Relaxed surfaces of Ca5O8H8S12Ga12Cl2 (P-3m1)

Miller indices refer to the conventional cell with roughly a = 3.6 Å, c = 72.1 Å. A slab's termination, or an adsorbate's site, needn't be the most stable one. Unless it was free, the lattice is the bulk crystal's, which may come from another functional.

A (0001) slab (5 Ca, 2 Cl, 12 Ga, 8 H, 8 O and 12 S atoms), relaxed in r2SCAN+rVV10 with the first 39 atoms held:
47
Lattice="3.5859 0 0 -1.793 3.1055 0 0 0 85.0689" pbc="T T F"
S 1.793 1.035 12.072
H 0 2.07 14.056
O 0 2.07 15.01
Ca 0 0 16.115
Cl 1.793 1.035 17.751
Cl 0 2.07 20.713
Ca 0 0 22.348
O 1.793 1.035 23.454
H 1.793 1.035 24.408
S 0 2.07 26.391
Ga 0 0 27.454
Ga 0 0 29.891
S 0 2.07 30.953
H 1.793 1.035 32.948
O 1.793 1.035 33.902
Ca 0 0 35.02
O 0 2.07 36.138
H 0 2.07 37.092
S 1.793 1.035 39.086
Ga 0 0 40.149
Ga 0 0 42.587
S 1.793 1.035 43.642
S 0 2.07 46.632
Ga 0 0 47.687
Ga 0 0 50.125
S 0 2.07 51.187
H 1.793 1.035 53.182
O 1.793 1.035 54.135
Ca 0 0 55.254
O 0 2.07 56.372
H 0 2.07 57.325
S 1.793 1.035 59.32
Ga 0 0 60.382
Ga 0 0 62.82
S 1.793 1.035 63.875
S 0 2.07 66.866
Ga 0 0 67.921
Ga 0 0 70.359
S 0 2.07 71.421
S 1.793 1.035 7.489
Ga 0 0 8.559
Ga 0 0 10.996
H 1.793 1.035 73.524
O 1.793 1.035 74.483
Ca 0 0 75.609
O 0 2.07 76.74
H 0 2.07 77.698

A (0001) slab (5 Ca, 2 Cl, 12 Ga, 8 H, 8 O and 12 S atoms), relaxed in r2SCAN+rVV10:
47
Lattice="3.5859 0 0 -1.793 3.1055 0 0 0 84.1016" pbc="T T F"
Cl 0 2.07 6.778
Ca 0 0 8.426
O 1.793 1.035 9.541
H 1.793 1.035 10.5
S 0 2.07 12.597
Ga 0 0 13.672
Ga 0 0 16.11
S 0 2.07 17.184
H 1.793 1.035 19.28
O 1.793 1.035 20.239
Ca 0 0 21.365
O 0 2.07 22.491
H 0 2.07 23.45
S 1.793 1.035 25.537
Ga 0 0 26.611
Ga 0 0 29.049
S 1.793 1.035 30.117
S 0 2.07 33.301
Ga 0 0 34.369
Ga 0 0 36.807
S 0 2.07 37.881
H 1.793 1.035 39.966
O 1.793 1.035 40.925
Ca 0 0 42.051
O 0 2.07 43.177
H 0 2.07 44.136
S 1.793 1.035 46.22
Ga 0 0 47.295
Ga 0 0 49.732
S 1.793 1.035 50.801
S 0 2.07 53.985
Ga 0 0 55.053
Ga 0 0 57.491
S 0 2.07 58.565
H 1.793 1.035 60.652
O 1.793 1.035 61.61
Ca 0 0 62.736
O 0 2.07 63.863
H 0 2.07 64.821
S 1.793 1.035 66.918
Ga 0 0 67.992
Ga 0 0 70.43
S 1.793 1.035 71.504
H 0 2.07 73.601
O 0 2.07 74.56
Ca 0 0 75.675
Cl 1.793 1.035 77.324

A (0001) slab (10 Ca, 4 Cl, 24 Ga, 16 H, 16 O and 24 S atoms), relaxed in r2SCAN+rVV10 with the first 48 atoms held:
94
Lattice="3.5859 0 0 -1.793 3.1055 0 0 0 156.1454" pbc="T T F"
Ca 0 0 42.051
O 0 2.07 43.169
H 0 2.07 44.123
S 1.793 1.035 46.117
Ga 0 0 47.179
Ga 0 0 49.617
S 1.793 1.035 50.672
S 0 2.07 53.663
Ga 0 0 54.718
Ga 0 0 57.156
S 0 2.07 58.218
H 1.793 1.035 60.212
O 1.793 1.035 61.166
Ca 0 0 62.284
O 0 2.07 63.402
H 0 2.07 64.356
S 1.793 1.035 66.351
Ga 0 0 67.413
Ga 0 0 69.851
S 1.793 1.035 70.913
H 0 2.07 72.897
O 0 2.07 73.851
Ca 0 0 74.956
Cl 1.793 1.035 76.592
Cl 0 2.07 79.554
Ca 0 0 81.189
O 1.793 1.035 82.295
H 1.793 1.035 83.249
S 0 2.07 85.232
Ga 0 0 86.295
Ga 0 0 88.732
S 0 2.07 89.794
H 1.793 1.035 91.789
O 1.793 1.035 92.743
Ca 0 0 93.861
O 0 2.07 94.979
H 0 2.07 95.933
S 1.793 1.035 97.927
Ga 0 0 98.99
Ga 0 0 101.428
S 1.793 1.035 102.483
S 0 2.07 105.473
Ga 0 0 106.528
Ga 0 0 108.966
S 0 2.07 110.028
H 1.793 1.035 112.023
O 1.793 1.035 112.976
Ca 0 0 114.095
Cl 0 2.07 6.778
Ca 0 0 8.426
O 1.793 1.035 9.541
H 1.793 1.035 10.5
S 0 2.07 12.597
Ga 0 0 13.672
Ga 0 0 16.11
S 0 2.07 17.184
H 1.793 1.035 19.28
O 1.793 1.035 20.239
Ca 0 0 21.365
O 0 2.07 22.491
H 0 2.07 23.45
S 1.793 1.035 25.537
Ga 0 0 26.611
Ga 0 0 29.049
S 1.793 1.035 30.117
S 0 2.07 33.301
Ga 0 0 34.369
Ga 0 0 36.807
S 0 2.07 37.881
H 1.793 1.035 39.966
O 1.793 1.035 40.925
O 0 2.07 115.221
H 0 2.07 116.179
S 1.793 1.035 118.264
Ga 0 0 119.339
Ga 0 0 121.776
S 1.793 1.035 122.844
S 0 2.07 126.028
Ga 0 0 127.097
Ga 0 0 129.534
S 0 2.07 130.609
H 1.793 1.035 132.695
O 1.793 1.035 133.654
Ca 0 0 134.78
O 0 2.07 135.906
H 0 2.07 136.865
S 1.793 1.035 138.961
Ga 0 0 140.036
Ga 0 0 142.473
S 1.793 1.035 143.548
H 0 2.07 145.645
O 0 2.07 146.604
Ca 0 0 147.719
Cl 1.793 1.035 149.368
